Relaxed structures: R-3m PtCoO2(01-12) on P21/c ZrO2(11-1)

5 cells of PtCoO2(01-12) on 2 of ZrO2(11-1), with [20-2-1] along [101]; the film is strained by +4.2% and −1.5% in the plane and −0.7% along its normal. The learned potential PET-MAD placed the film on the substrate, for up to three pairs of terminations. DFT then relaxed up to 6 Å on each side of the interface, with the rest of the substrate held and the rest of the film rigid, and the same atoms of each slab alone.

The strained slab of R-3m PtCoO2(01-12) alone (25 Co, 50 O and 25 Pt atoms), relaxed in r2SCAN+rVV10:
100
Lattice="6.7735 0 0 -0.2732 13.1328 0 0 0 24" pbc="T T F"
O 5.34 0.957 6.867
O 6.64 3.583 6.867
O 1.167 6.21 6.867
O 2.467 8.836 6.867
O 3.767 11.463 6.867
Co 0.151 1.81 7.374
Pt 3.652 1.76 7.439
Co 1.451 4.437 7.374
Pt 4.952 4.387 7.439
Pt 6.252 7.013 7.439
Co 2.751 7.064 7.374
Pt 0.778 9.64 7.439
Co 4.051 9.69 7.374
Pt 2.078 12.266 7.439
Co 5.351 12.317 7.374
O 1.869 2.601 7.84
O 3.169 5.227 7.84
O 4.469 7.854 7.84
O 5.769 10.48 7.84
O 0.296 13.107 7.84
O 6.559 1.992 9.182
O 1.085 4.619 9.182
O 2.385 7.245 9.182
O 3.686 9.872 9.182
O 4.986 12.498 9.182
Co 0.138 0.187 9.663
Pt 3.529 0.186 9.71
Co 1.438 2.814 9.663
Pt 4.829 2.813 9.71
Co 2.738 5.44 9.663
Pt 6.129 5.439 9.71
Pt 0.655 8.066 9.71
Co 4.038 8.067 9.663
Pt 1.955 10.693 9.71
Co 5.338 10.693 9.663
O 1.788 1.01 10.192
O 3.088 3.637 10.192
O 4.388 6.263 10.192
O 5.688 8.89 10.192
O 0.215 11.516 10.192
O 6.45 0.416 11.491
O 0.976 3.042 11.491
O 2.276 5.669 11.491
O 3.576 8.295 11.491
O 4.876 10.922 11.491
Co 1.324 1.24 12.001
Pt 4.711 1.238 12.001
Co 2.624 3.866 12.001
Pt 6.011 3.865 12.001
Pt 0.537 6.492 12.001
Co 3.924 6.493 12.001
Pt 1.837 9.118 12.001
Co 5.224 9.119 12.001
Pt 3.137 11.745 12.001
Co 6.524 11.746 12.001
O 2.969 2.064 12.509
O 4.269 4.691 12.509
O 5.569 7.317 12.509
O 0.095 9.944 12.509
O 1.395 12.57 12.509
O 0.859 1.468 13.804
O 2.159 4.094 13.804
O 3.459 6.721 13.804
O 4.759 9.347 13.804
O 6.059 11.974 13.804
Co 2.5 2.295 14.328
Pt 5.889 2.293 14.284
Pt 0.416 4.92 14.284
Co 3.8 4.922 14.328
Pt 1.716 7.547 14.284
Co 5.1 7.548 14.328
Pt 3.016 10.173 14.284
Co 6.4 10.175 14.328
Co 0.926 12.802 14.328
Pt 4.316 12.8 14.284
O 2.846 0.492 14.814
O 4.146 3.118 14.814
O 5.447 5.745 14.814
O -0.027 8.371 14.814
O 1.273 10.998 14.814
O 2.054 2.515 16.163
O 3.354 5.141 16.163
O 4.654 7.768 16.163
O 5.954 10.394 16.163
O 0.48 13.021 16.163
Co 2.472 0.68 16.611
Pt 5.749 0.727 16.555
Co 3.772 3.307 16.611
Pt 0.276 3.353 16.555
Co 5.072 5.933 16.611
Pt 1.576 5.98 16.555
Pt 2.876 8.606 16.555
Co 6.372 8.56 16.611
Co 0.898 11.186 16.611
Pt 4.176 11.233 16.555
O 4.061 1.532 17.107
O 5.361 4.158 17.107
O -0.113 6.785 17.107
O 1.187 9.412 17.107
O 2.487 12.038 17.107
